Relaxed crystal structures

TlGeTaO5 (Pna21), relaxed in r2SCAN:
{"group": "Pna2_1", "cell": {"a": 13.527, "b": 6.737, "c": 11.042}, "sites": [["Tl", "4a", 0.3799, 0.78, 0.675], ["Tl", "4a", 0.1052, 0.7174, 0.926], ["Ta", "4a", 0.3804, 0.5054, -0.0111], ["Ta", "4a", 0.241, 0.2633, 0.7446], ["Ge", "4a", 0.494, 0.324, 0.7365], ["Ge", "4a", 0.1826, 0.5087, 0.4863], ["O", "4a", 0.4829, 0.4976, 0.8525], ["O", "4a", 0.5052, 0.4537, 0.5991], ["O", "4a", 0.3851, 0.1866, 0.7233], ["O", "4a", 0.5989, 0.1769, 0.7584], ["O", "4a", 0.2209, 0.9585, 0.3638], ["O", "4a", 0.2114, 0.0626, 0.6148], ["O", "4a", 0.1139, 0.3001, 0.447], ["O", "4a", 0.1099, 0.718, 0.5139], ["O", "4a", 0.2668, 0.551, 0.3678], ["O", "4a", 0.2559, 0.4646, 0.6142]]}

Tl2Ta2Si3O12 (P213), relaxed in r2SCAN:
{"group": "P2_13", "cell": {"a": 10.191}, "sites": [["Tl", "4a", 0.7052, 0.7052, 0.7052], ["Tl", "4a", 0.9251, 0.9251, 0.9251], ["Ta", "4a", 0.1381, 0.1381, 0.1381], ["Ta", "4a", 0.4136, 0.4136, 0.4136], ["Si", "12b", 0.4535, 0.2268, 0.1264], ["O", "12b", 0.3011, 0.2284, 0.0801], ["O", "12b", 0.5423, 0.301, 0.0167], ["O", "12b", 0.5038, 0.0771, 0.1449], ["O", "12b", 0.4734, 0.3073, 0.262]]}

TlBaAlTa2Si2O12 (P212121), relaxed in r2SCAN:
{"group": "P2_12_12_1", "cell": {"a": 10.21, "b": 10.283, "c": 10.122}, "sites": [["Ba", "4a", 0.7063, 0.6864, 0.7247], ["Tl", "4a", 0.9284, 0.9353, 0.9222], ["Ta", "4a", 0.1516, 0.1413, 0.124], ["Ta", "4a", 0.407, 0.409, 0.4281], ["Al", "4a", 0.4594, 0.2274, 0.1326], ["Si", "4a", 0.1158, 0.4474, 0.2372], ["Si", "4a", 0.2179, 0.1303, 0.4503], ["O", "4a", 0.3028, 0.2345, 0.0645], ["O", "4a", 0.5639, 0.3267, 0.0378], ["O", "4a", 0.5244, 0.0705, 0.1296], ["O", "4a", 0.4711, 0.3023, 0.2862], ["O", "4a", 0.0675, 0.2974, 0.2081], ["O", "4a", -0.0077, 0.5214, 0.3066], ["O", "4a", 0.1574, 0.5178, 0.1016], ["O", "4a", 0.2386, 0.4536, 0.3374], ["O", "4a", 0.2446, 0.0894, 0.2981], ["O", "4a", 0.2688, 0.017, 0.5506], ["O", "4a", 0.0628, 0.1491, 0.4742], ["O", "4a", 0.2992, 0.255, 0.5023]]}

Tl2Ta2SiBAsO12 (P212121), relaxed in r2SCAN:
{"group": "P2_12_12_1", "cell": {"a": 10.093, "b": 10.009, "c": 10.106}, "sites": [["Tl", "4a", 0.7203, 0.7027, 0.7081], ["Tl", "4a", 0.9231, 0.9324, 0.9312], ["Ta", "4a", 0.1507, 0.1522, 0.1207], ["Ta", "4a", 0.4375, 0.4114, 0.3908], ["B", "4a", 0.4592, 0.2225, 0.1221], ["As", "4a", 0.125, 0.4656, 0.2263], ["Si", "4a", 0.2338, 0.1278, 0.4422], ["O", "4a", 0.3162, 0.233, 0.084], ["O", "4a", 0.5481, 0.2732, 0.0178], ["O", "4a", 0.4893, 0.0823, 0.1498], ["O", "4a", 0.4819, 0.311, 0.2386], ["O", "4a", 0.0799, 0.305, 0.243], ["O", "4a", 0.0262, 0.5625, 0.3178], ["O", "4a", 0.1356, 0.5092, 0.0675], ["O", "4a", 0.2749, 0.4921, 0.2948], ["O", "4a", 0.2153, 0.0751, 0.2923], ["O", "4a", 0.31, 0.0109, 0.5257], ["O", "4a", 0.0917, 0.1517, 0.5147], ["O", "4a", 0.3206, 0.2622, 0.4512]]}

Tl2GeTa2O4(BO4)(AsO4) (P212121), relaxed in r2SCAN:
{"group": "P2_12_12_1", "cell": {"a": 10.187, "b": 10.08, "c": 10.175}, "sites": [["Tl", "4a", 0.7238, 0.7062, 0.7042], ["Tl", "4a", 0.9183, 0.93, 0.9388], ["Ta", "4a", 0.1445, 0.1533, 0.1205], ["Ta", "4a", 0.4365, 0.4185, 0.3834], ["B", "4a", 0.4535, 0.2239, 0.1205], ["As", "4a", 0.126, 0.4665, 0.2219], ["Ge", "4a", 0.2346, 0.1294, 0.441], ["O", "4a", 0.3109, 0.2284, 0.0822], ["O", "4a", 0.5392, 0.2712, 0.0133], ["O", "4a", 0.4884, 0.0876, 0.1554], ["O", "4a", 0.4743, 0.3175, 0.2318], ["O", "4a", 0.0859, 0.3063, 0.2479], ["O", "4a", 0.031, 0.5679, 0.3108], ["O", "4a", 0.1301, 0.4984, 0.0614], ["O", "4a", 0.2755, 0.4988, 0.2866], ["O", "4a", 0.2125, 0.067, 0.2849], ["O", "4a", 0.3254, 0.0093, 0.5262], ["O", "4a", 0.0885, 0.1509, 0.5272], ["O", "4a", 0.3195, 0.2765, 0.4522]]}

Tl2AlTa2VO10 (Pna21), relaxed in r2SCAN:
{"group": "Pna2_1", "cell": {"a": 13.409, "b": 6.804, "c": 11.032}, "sites": [["Tl", "4a", 0.3945, 0.7817, 0.675], ["Tl", "4a", 0.111, 0.672, 0.9286], ["Ta", "4a", 0.3874, 0.5124, -0.018], ["Ta", "4a", 0.2409, 0.2664, 0.7401], ["Al", "4a", 0.4931, 0.3269, 0.7343], ["V", "4a", 0.1839, 0.5199, 0.4817], ["O", "4a", 0.4773, 0.5124, 0.844], ["O", "4a", 0.5071, 0.4489, 0.5937], ["O", "4a", 0.3821, 0.1924, 0.7233], ["O", "4a", 0.5999, 0.1852, 0.7598], ["O", "4a", 0.224, 0.967, 0.358], ["O", "4a", 0.2131, 0.0799, 0.6032], ["O", "4a", 0.1159, 0.3184, 0.4461], ["O", "4a", 0.1094, 0.7227, 0.5084], ["O", "4a", 0.269, 0.554, 0.3687], ["O", "4a", 0.2531, 0.4757, 0.6079]]}

TlGeTaO5 (C2/c), relaxed in r2SCAN:
{"group": "C2/c", "cell": {"a": 7.19, "b": 9.382, "c": 7.546, "beta": 116.27}, "sites": [["Tl", "4e", 0, 0.1716, 0.25], ["Ta", "4b", 0, 0.5, 0], ["Ge", "4e", 0, 0.8109, 0.25], ["O", "4e", 0, 0.4477, 0.25], ["O", "8f", 0.2089, 0.0769, 0.8965], ["O", "8f", 0.4186, 0.1983, 0.3904]]}

TlGeTaO5 (Pnma), relaxed in r2SCAN:
{"group": "Pnma", "cell": {"a": 6.335, "b": 3.767, "c": 18.891}, "sites": [["Tl", "4c", 0.2572, 0.75, 0.1977], ["Ge", "4c", 0.3361, 0.25, 0.0323], ["Ta", "4c", 0.7929, 0.25, 0.1022], ["O", "4c", 0.4766, 0.25, 0.1153], ["O", "4c", 0.8476, 0.25, 0.1951], ["O", "4c", 0.0782, 0.25, 0.0676], ["O", "4c", 0.6311, 0.25, 0.989], ["O", "4c", 0.2364, 0.25, 0.9322]]}
